Relaxed structures from a DFT study of 1,3-dimethylimidazol-2-ylidene adsorbed on α-cristobalite SiO2(101) with 2.4 OSiMe3 and 2.4 OH per nm²

They can include metastable forms and reference structures, such as a clean host or a free molecule. Learned potentials proposed many of the starting structures, and made any amorphous part.

A slab (C17H56N2O64Si36), relaxed in r2SCAN+rVV10 with the first 40 atoms held:
175
Lattice="12.8567 0 0 -2.0524 12.6918 0 0 0 33" pbc="T T F"
H 7.08 2.814 5
H 3.353 5.987 5
H -0.375 9.16 5
H 8.755 12.333 5
H 1.73 0.184 5.474
H 10.859 3.357 5.474
H 7.132 6.53 5.474
H 3.405 9.703 5.474
O 5.86 1.102 6.332
O 2.133 4.275 6.332
O 11.262 7.448 6.332
O 7.535 10.621 6.332
Si 6.589 2.542 6.355
Si 2.862 5.715 6.355
Si -0.866 8.888 6.355
Si 8.264 12.061 6.355
Si 2.254 0.294 6.843
O 9.267 0.518 6.773
Si 11.383 3.467 6.843
O 5.539 3.691 6.773
Si 7.656 6.64 6.843
O 1.812 6.864 6.773
Si 3.929 9.813 6.843
O 10.941 10.037 6.773
O 0 2.816 6.898
O 9.129 5.989 6.898
O 5.402 9.162 6.898
O 1.675 12.335 6.898
Si 5.232 0.017 7.345
O 2.383 1.84 7.29
Si 1.505 3.19 7.345
O 11.512 5.013 7.29
Si 10.634 6.363 7.345
O 7.785 8.186 7.29
Si 6.907 9.536 7.345
O 4.058 11.358 7.29
O 7.806 2.577 7.414
O 4.078 5.75 7.414
O 0.351 8.923 7.414
O 9.48 12.096 7.414
Si 9.103 1.724 7.83
Si 5.376 4.892 7.846
Si 1.646 8.066 7.84
O 10.411 2.67 7.867
O 6.682 5.846 7.866
O 2.959 9.008 7.866
Si 10.781 11.234 7.858
O -0.776 12.194 7.865
O 5.28 0.647 8.829
O 1.557 3.802 8.843
O 10.677 6.997 8.835
O 6.904 10.151 8.853
O 8.866 1.132 9.305
O 5.185 4.305 9.338
O 1.403 7.458 9.312
O 10.62 10.633 9.352
O 9.604 5.056 10.197
O 2.138 11.392 10.179
Si 4.825 0.18 10.31
O 0.501 1.874 10.263
Si 1.139 3.357 10.337
Si 10.249 6.536 10.32
O 5.843 8.228 10.265
Si 6.485 9.709 10.352
O 11.092 0.591 10.616
O 3.603 6.887 10.643
Si 9.594 1.165 10.737
O 7.366 3.783 10.759
Si 5.85 4.334 10.808
Si 2.115 7.511 10.757
Si -1.594 10.667 10.843
O 3.736 1.235 10.86
O 0.021 4.375 10.91
O 9.139 7.543 10.924
O -0.085 10.109 10.86
O 5.395 10.704 11.019
O 6.116 0.244 11.283
Si 12.546 0.889 11.259
O 9.676 2.67 11.337
O 2.397 3.42 11.342
Si 8.875 4.069 11.254
O 11.519 6.565 11.313
Si 5.056 7.22 11.259
O 2.234 9.014 11.323
O 7.775 9.744 11.321
Si 1.445 10.45 11.319
O 5.897 5.847 11.403
O -1.591 12.18 11.424
O 8.735 0.232 11.719
O 4.985 3.398 11.788
Si -0.082 5.694 11.839
O 1.256 6.597 11.774
O 10.355 9.736 11.812
Si 3.636 2.502 11.85
Si 9.003 8.853 11.868
Si 5.302 12.089 11.86
O 8.945 4.707 12.748
O 1.614 11.202 12.701
O 12.427 1.527 12.751
H 12.106 2.431 12.829
O 4.947 7.857 12.756
H 4.462 8.688 12.812
H 8.432 5.507 12.899
O 3.404 2.023 13.362
H 7.641 2.304 13.406
O -0.292 5.229 13.367
O 8.722 8.385 13.382
O 5.138 11.835 13.447
H 1.074 11.06 13.614
H -0.163 8.26 13.742
H 6.578 6.157 13.914
H 10.969 7.913 13.868
H 6.026 1.892 13.979
H 10.007 0.838 14.093
H 3.533 5.008 14.14
H 6.226 9.811 14.102
H -1.48 12.193 14.071
C 7.083 1.893 14.251
C -0.934 7.819 14.383
H 0.796 3.38 14.51
H 10.371 10.813 14.537
Si 7.677 0.178 14.666
H 5.02 4.224 14.665
H 7.906 11.871 14.679
C 9.54 0.177 14.826
Si -0.485 6.065 14.791
C 7.19 6.365 14.794
Si 7.897 8.088 14.785
Si 3.146 2.66 14.865
C 3.958 4.339 14.894
H 7.94 5.581 14.908
H 2.964 10.211 14.913
C -1.848 11.615 14.914
H 0.901 1.697 15.004
C 6.541 9.335 15.029
C 0.479 10.816 15.037
H 7.223 2.579 15.091
H 1.922 6.503 15.102
C 1.313 2.692 15.179
H 10.149 5.068 15.193
H -0.982 8.417 15.296
H 5.662 8.857 15.469
H 2.521 8.618 15.572
N -0.712 11.056 15.627
H 10.433 12.262 15.575
C 11.091 5.109 15.743
C 1.114 6.146 15.745
H 6.519 6.287 15.655
H 6.872 10.121 15.709
H 9.834 0.522 15.823
C 2.544 9.69 15.772
H 3.639 0.503 15.942
H 11.439 4.079 15.869
H 3.872 4.831 15.865
N 1.2 10.192 15.997
C 3.915 1.543 16.138
H 5.002 1.614 16.146
H 1.091 2.975 16.211
H 1.424 5.194 16.171
H 9.859 7.51 16.227
C 9.073 8.264 16.221
H 9.548 9.248 16.223
H 3.777 12.208 16.182
C 4.862 12.276 16.26
H 0.995 6.862 16.564
H 3.162 9.881 16.647
H 5.246 11.3 16.556
H 10.903 5.52 16.737
C -0.743 10.586 16.924
H 7.143 0.293 17.06
H 3.554 1.805 17.136
H 8.507 8.169 17.152
C 0.476 10.035 17.161
H -1.605 10.689 17.561
H 0.882 9.574 18.045

A slab (C17H56N2O64Si36), relaxed in r2SCAN+rVV10 with the first 40 atoms held:
175
Lattice="12.8567 0 0 -2.0524 12.6918 0 0 0 33" pbc="T T F"
H 7.08 2.814 5
H 3.353 5.987 5
H -0.375 9.16 5
H 8.755 12.333 5
H 1.73 0.184 5.474
H 10.859 3.357 5.474
H 7.132 6.53 5.474
H 3.405 9.703 5.474
O 5.86 1.102 6.332
O 2.133 4.275 6.332
O 11.262 7.448 6.332
O 7.535 10.621 6.332
Si 6.589 2.542 6.355
Si 2.862 5.715 6.355
Si -0.866 8.888 6.355
Si 8.264 12.061 6.355
Si 2.254 0.294 6.843
O 9.267 0.518 6.773
Si 11.383 3.467 6.843
O 5.539 3.691 6.773
Si 7.656 6.64 6.843
O 1.812 6.864 6.773
Si 3.929 9.813 6.843
O 10.941 10.037 6.773
O 0 2.816 6.898
O 9.129 5.989 6.898
O 5.402 9.162 6.898
O 1.675 12.335 6.898
Si 5.232 0.017 7.345
O 2.383 1.84 7.29
Si 1.505 3.19 7.345
O 11.512 5.013 7.29
Si 10.634 6.363 7.345
O 7.785 8.186 7.29
Si 6.907 9.536 7.345
O 4.058 11.358 7.29
O 7.806 2.577 7.414
O 4.078 5.75 7.414
O 0.351 8.923 7.414
O 9.48 12.096 7.414
Si 9.107 1.719 7.845
Si 5.375 4.893 7.841
Si 1.647 8.07 7.833
O 10.408 2.675 7.865
O 6.683 5.842 7.866
O 2.958 9.014 7.866
Si 10.777 11.234 7.853
O -0.773 12.186 7.865
O 5.274 0.633 8.842
O 10.678 6.989 8.835
O 6.971 10.159 8.836
O 1.51 3.799 8.855
O 8.927 1.114 9.329
O 5.154 4.303 9.324
O 1.405 7.495 9.316
O 10.577 10.62 9.334
O 5.921 8.188 10.194
O 2.101 11.394 10.205
Si 4.835 0.165 10.323
O 0.489 1.881 10.293
O 9.667 5.039 10.255
Si 10.281 6.534 10.33
Si 6.529 9.681 10.309
Si 1.124 3.361 10.372
O 3.642 6.949 10.58
O 7.378 3.806 10.651
Si 2.149 7.532 10.742
O 11.11 0.587 10.779
Si 9.602 1.14 10.798
Si 5.861 4.33 10.773
O -0.117 10.053 10.769
Si -1.619 10.656 10.812
O 3.739 1.179 10.936
O 9.155 7.533 10.921
O 5.392 10.676 10.877
O 0.055 4.389 11.028
Si 5.1 7.23 11.21
O 6.109 0.176 11.314
O 2.444 3.418 11.31
Si 8.853 4.063 11.259
O 11.566 6.607 11.297
O 7.772 9.729 11.332
Si 1.378 10.409 11.273
Si 12.602 0.898 11.356
O 9.601 2.644 11.399
O 5.884 5.831 11.391
O 2.224 9.031 11.36
O -1.521 12.163 11.374
O 8.714 0.184 11.748
O 1.323 6.597 11.748
O 5.039 3.355 11.754
O 10.344 9.742 11.806
Si 5.314 11.988 11.82
Si 3.663 2.511 11.851
Si -0.048 5.752 11.885
Si 9.006 8.839 11.872
O 4.993 7.891 12.687
O -0.211 1.611 12.776
O 8.798 4.698 12.756
H 8.447 5.59 12.836
H 4.624 8.777 12.766
O 1.401 11.073 12.759
H 1.019 11.954 12.842
H -0.036 8.648 13.254
O 5.12 11.501 13.342
O 3.464 2.069 13.387
O 8.712 8.329 13.364
O -0.249 5.55 13.477
H 12.368 1.209 13.688
H 7.704 1.804 13.746
H 5.962 1.602 13.917
H 10.21 2.444 13.869
H 11.239 8.304 13.935
H 4.225 5.065 14.062
H 2.475 7.051 14.088
C -0.551 8.315 14.157
C 6.919 1.434 14.413
H 1.181 3.912 14.376
H 11.036 3.845 14.551
H 5.547 4.007 14.551
H 6.192 9.539 14.601
Si 0.094 6.653 14.687
C 10.418 2.979 14.791
C 4.533 4.325 14.804
Si 5.158 12.323 14.789
H 7.626 12.341 14.838
Si 3.384 2.855 14.851
H 5.79 7.857 14.917
Si 8.238 8.174 14.939
H -0.365 9.072 14.924
H 7.575 5.79 15.007
H 9.331 5.929 15.034
C 1.922 6.825 15.002
H 1.031 2.377 15.201
C 1.616 3.298 15.164
H 9.481 3.307 15.239
C 6.465 8.666 15.194
C 11.906 1.069 15.289
H 6.949 2.048 15.317
H 2.877 11.557 15.329
C 8.408 6.376 15.405
H 2.361 5.936 15.453
H -1.36 11.83 15.489
H 9.367 10.269 15.563
C 6.838 12.163 15.575
N 11.116 2.088 15.705
H 2.077 7.66 15.692
H 4.566 4.828 15.775
C 3.847 11.509 15.828
H 3.425 0.684 16.021
H 10.363 8.887 16.034
C 9.34 9.259 15.981
H 4.103 10.453 15.951
H 7.007 11.184 16.022
H 1.502 3.812 16.122
C 3.887 1.659 16.19
C -0.728 6.044 16.247
H 11.041 6.098 16.201
H 6.302 8.906 16.25
H 4.962 1.505 16.259
H 9.011 0.221 16.362
N 12.397 0.559 16.446
H -0.449 5.009 16.455
H 8.39 6.267 16.493
C -1.538 12.179 16.503
H 3.752 11.952 16.82
H -0.603 12.545 16.931
H 8.948 9.33 16.999
C 11.117 2.217 17.076
H -0.401 6.653 17.095
H 10.944 11.352 17.105
H 3.536 2.03 17.157
C 11.931 1.242 17.552
H 10.545 2.972 17.589
H 12.204 0.977 18.559

A slab (C17H56N2O64Si36), relaxed in r2SCAN+rVV10 with the first 40 atoms held:
175
Lattice="12.8567 0 0 -2.0524 12.6918 0 0 0 33" pbc="T T F"
H 7.08 2.814 5
H 3.353 5.987 5
H -0.375 9.16 5
H 8.755 12.333 5
H 1.73 0.184 5.474
H 10.859 3.357 5.474
H 7.132 6.53 5.474
H 3.405 9.703 5.474
O 5.86 1.102 6.332
O 2.133 4.275 6.332
O 11.262 7.448 6.332
O 7.535 10.621 6.332
Si 6.589 2.542 6.355
Si 2.862 5.715 6.355
Si -0.866 8.888 6.355
Si 8.264 12.061 6.355
Si 2.254 0.294 6.843
O 9.267 0.518 6.773
Si 11.383 3.467 6.843
O 5.539 3.691 6.773
Si 7.656 6.64 6.843
O 1.812 6.864 6.773
Si 3.929 9.813 6.843
O 10.941 10.037 6.773
O 0 2.816 6.898
O 9.129 5.989 6.898
O 5.402 9.162 6.898
O 1.675 12.335 6.898
Si 5.232 0.017 7.345
O 2.383 1.84 7.29
Si 1.505 3.19 7.345
O 11.512 5.013 7.29
Si 10.634 6.363 7.345
O 7.785 8.186 7.29
Si 6.907 9.536 7.345
O 4.058 11.358 7.29
O 7.806 2.577 7.414
O 4.078 5.75 7.414
O 0.351 8.923 7.414
O 9.48 12.096 7.414
Si 9.107 1.719 7.845
Si 5.374 4.893 7.841
Si 1.647 8.071 7.833
O 10.408 2.675 7.865
O 6.683 5.842 7.866
O 2.958 9.014 7.866
Si 10.777 11.234 7.853
O -0.773 12.186 7.865
O 5.275 0.633 8.842
O 10.68 6.992 8.834
O 6.972 10.159 8.836
O 1.507 3.797 8.856
O 8.926 1.115 9.329
O 5.149 4.304 9.324
O 1.404 7.496 9.315
O 10.576 10.622 9.335
O 9.648 5.049 10.244
O 5.904 8.199 10.195
O 2.087 11.403 10.206
Si 4.826 0.172 10.322
O 0.475 1.887 10.301
Si 10.27 6.541 10.325
Si 6.521 9.689 10.309
Si 1.113 3.366 10.373
O 3.633 6.947 10.591
O 7.366 3.801 10.656
Si 2.141 7.536 10.744
O 11.099 0.587 10.793
Si 9.595 1.148 10.801
Si 5.852 4.335 10.775
O -0.124 10.055 10.777
Si -1.626 10.66 10.815
O 3.732 1.195 10.923
O 9.144 7.546 10.907
O 5.387 10.694 10.865
O 0.045 4.399 11.021
Si 5.094 7.235 11.213
O 6.093 0.182 11.323
O 2.43 3.425 11.316
Si 8.843 4.071 11.253
O 11.547 6.608 11.304
O 7.758 9.734 11.339
Si 1.373 10.415 11.275
Si 12.594 0.901 11.366
O 9.6 2.657 11.393
O 5.885 5.838 11.385
O 2.221 9.038 11.356
O -1.526 12.168 11.376
O 1.306 6.609 11.749
O 8.698 0.202 11.754
Si 3.652 2.518 11.85
O 5.024 3.37 11.76
O 10.332 9.749 11.808
Si 5.304 11.997 11.82
Si -0.061 5.758 11.885
Si 8.997 8.843 11.868
O 8.791 4.714 12.747
O 4.992 7.893 12.691
O -0.216 1.611 12.787
H 8.443 5.608 12.823
H 4.623 8.779 12.774
O 1.402 11.077 12.762
H 1.018 11.956 12.85
H -0.024 8.651 13.259
O 5.114 11.495 13.338
O 3.453 2.061 13.382
O 8.708 8.32 13.357
O -0.257 5.551 13.477
H 12.342 1.23 13.7
H 7.684 1.8 13.771
H 10.194 2.482 13.828
H 5.943 1.582 13.932
H 11.248 8.309 13.932
H 4.232 5.039 14.102
H 2.48 7.021 14.08
C -0.543 8.316 14.159
C 6.899 1.418 14.431
H 1.179 3.915 14.373
H 10.987 3.893 14.528
H 5.542 3.967 14.591
H 6.191 9.531 14.601
Si 0.096 6.652 14.686
C 10.37 3.022 14.753
C 4.528 4.288 14.839
Si 5.151 12.306 14.791
H 7.619 12.341 14.832
Si 3.366 2.828 14.855
H 5.794 7.849 14.922
Si 8.242 8.173 14.935
H -0.359 9.072 14.928
H 7.586 5.788 15.015
H 9.342 5.934 15.036
C 1.926 6.812 14.997
H 1.003 2.376 15.184
C 1.602 3.289 15.159
H 9.417 3.343 15.172
C 6.468 8.661 15.196
C 11.852 1.121 15.302
H 6.92 2.022 15.341
H 2.875 11.525 15.335
C 8.418 6.378 15.409
H 2.357 5.925 15.459
H 9.374 10.272 15.539
H -1.412 11.892 15.561
C 6.835 12.153 15.571
N 11.049 2.141 15.69
H 2.089 7.654 15.676
H 4.554 4.779 15.816
C 3.848 11.477 15.828
H 4.109 10.421 15.942
H 3.36 0.643 15.997
H 10.367 8.894 16.027
C 9.344 9.267 15.967
H 7.013 11.174 16.013
H 1.487 3.798 16.12
H 4.914 1.428 16.246
C 3.843 1.605 16.179
C -0.725 6.046 16.249
H 11.045 6.122 16.213
H 6.308 8.902 16.25
H 9.005 0.209 16.361
H -0.464 5.004 16.447
N 12.315 0.623 16.477
H 8.403 6.273 16.498
C -1.621 12.245 16.569
H 3.755 11.912 16.825
H 8.95 9.35 16.984
H -0.7 12.615 17.022
C 11.014 2.282 17.06
H -0.379 6.642 17.099
H 3.499 1.971 17.151
H 10.844 11.42 17.163
C 11.819 1.313 17.564
H 10.427 3.04 17.55
H 12.067 1.058 18.58

A slab (C17H56N2O64Si36), relaxed in r2SCAN+rVV10 with the first 40 atoms held:
175
Lattice="12.8567 0 0 -2.0524 12.6918 0 0 0 33" pbc="T T F"
H 7.08 2.814 5
H 3.353 5.987 5
H -0.375 9.16 5
H 8.755 12.333 5
H 1.73 0.184 5.474
H 10.859 3.357 5.474
H 7.132 6.53 5.474
H 3.405 9.703 5.474
O 5.86 1.102 6.332
O 2.133 4.275 6.332
O 11.262 7.448 6.332
O 7.535 10.621 6.332
Si 6.589 2.542 6.355
Si 2.862 5.715 6.355
Si -0.866 8.888 6.355
Si 8.264 12.061 6.355
Si 2.254 0.294 6.843
O 9.267 0.518 6.773
Si 11.383 3.467 6.843
O 5.539 3.691 6.773
Si 7.656 6.64 6.843
O 1.812 6.864 6.773
Si 3.929 9.813 6.843
O 10.941 10.037 6.773
O 0 2.816 6.898
O 9.129 5.989 6.898
O 5.402 9.162 6.898
O 1.675 12.335 6.898
Si 5.232 0.017 7.345
O 2.383 1.84 7.29
Si 1.505 3.19 7.345
O 11.512 5.013 7.29
Si 10.634 6.363 7.345
O 7.785 8.186 7.29
Si 6.907 9.536 7.345
O 4.058 11.358 7.29
O 7.806 2.577 7.414
O 4.078 5.75 7.414
O 0.351 8.923 7.414
O 9.48 12.096 7.414
Si 9.105 1.725 7.826
Si 5.376 4.89 7.849
Si 1.646 8.068 7.84
O 10.411 2.673 7.866
O 6.68 5.846 7.866
O 2.957 9.014 7.866
Si 10.778 11.233 7.855
O -0.773 12.188 7.865
O 5.29 0.614 8.848
O 1.545 3.835 8.831
O 10.692 7.004 8.825
O 6.905 10.138 8.858
O 8.886 1.116 9.295
O 5.187 4.282 9.333
O 1.405 7.487 9.322
O 10.59 10.638 9.347
O 0.512 1.872 10.179
O 9.547 5.1 10.18
Si 4.859 0.175 10.342
Si 1.123 3.365 10.316
Si 10.238 6.558 10.306
O 5.842 8.252 10.328
O 2.151 11.389 10.273
Si 6.501 9.727 10.372
O 11.118 0.594 10.636
O 3.606 6.911 10.637
Si 9.626 1.193 10.72
O 7.356 3.752 10.781
Si 5.843 4.316 10.811
Si 2.11 7.501 10.77
O -0.103 10.099 10.792
Si -1.612 10.674 10.83
O 3.743 1.204 10.891
O 0.001 4.352 10.935
O 9.15 7.599 10.875
O 5.432 10.756 11.02
Si 12.592 0.906 11.223
Si 8.871 4.082 11.243
O 6.122 0.238 11.348
O 9.724 2.713 11.263
O 2.392 3.411 11.308
O 11.508 6.559 11.298
Si 5.055 7.212 11.286
O 7.79 9.773 11.339
Si 1.397 10.404 11.32
O 5.895 5.834 11.379
O 2.197 8.998 11.39
O -1.535 12.196 11.384
O 8.754 0.305 11.727
O 4.962 3.39 11.793
Si -0.103 5.688 11.848
O 1.254 6.563 11.755
O 10.355 9.766 11.827
Si 3.612 2.5 11.85
Si 9.011 8.862 11.878
Si 5.359 12.119 11.897
O 12.566 1.592 12.691
O 8.963 4.682 12.747
H 12.145 2.45 12.799
O 4.926 7.752 12.809
O 1.429 11.028 12.819
H 1.087 11.919 12.95
H 8.459 5.476 12.954
H 4.457 8.578 12.961
O 3.324 1.978 13.343
H 7.261 2.177 13.403
O -0.316 5.287 13.388
O 8.733 8.312 13.357
H 8.045 11.52 13.445
O 5.276 11.836 13.478
H 10.008 1.499 13.601
H -0.131 8.349 13.645
H 5.67 1.609 13.89
H 11.01 8.017 13.894
H 9.489 12.462 13.883
H 6.642 6.064 13.961
H 6.171 9.626 13.997
C 6.69 1.766 14.24
H 3.544 4.954 14.194
C 8.773 11.71 14.234
C -0.862 7.935 14.347
H 9.322 10.784 14.416
H 0.748 3.426 14.476
C 9.893 1.751 14.653
H 9.285 2.654 14.7
H 5.011 4.094 14.653
Si 7.449 0.159 14.805
Si -0.39 6.192 14.792
C 7.258 6.308 14.831
Si 7.913 8.056 14.784
Si 3.064 2.611 14.866
C 3.961 4.243 14.913
H 2.023 6.711 14.939
H 6.671 2.532 15.017
H 8.029 5.546 14.959
C 6.528 9.268 14.96
H 0.771 1.758 15.053
H 10.882 1.967 15.07
C 1.237 2.739 15.167
H -0.847 8.574 15.234
C 9.24 0.583 15.408
H 10.272 5.223 15.389
H 5.683 8.815 15.483
H 6.868 10.142 15.52
N 8.09 12.088 15.456
C 1.274 6.292 15.616
H 6.595 6.233 15.699
H 3.539 11.609 15.834
H 3.386 0.404 15.933
H 3.92 4.713 15.898
C 11.252 5.282 15.868
H 11.605 4.257 16.015
H 1.638 5.331 15.973
C 3.739 1.421 16.124
H 4.826 1.397 16.155
H 1.047 3.081 16.188
H 9.9 7.555 16.211
C 9.095 8.287 16.203
H 9.537 9.284 16.197
C 4.504 11.985 16.18
H 1.198 6.963 16.476
H 5.101 11.141 16.529
C 8.883 12.251 16.61
H 9.756 11.639 16.769
N 9.139 0.881 16.878
H 7.674 2.378 16.923
H 11.134 5.739 16.852
H 9.332 3.017 16.96
H 4.342 12.641 17.035
H 3.383 1.706 17.118
H 8.538 8.186 17.14
C 8.684 2.192 17.29
C 10.348 0.423 17.442
H 8.643 2.21 18.38
H 10.615 0.689 18.452
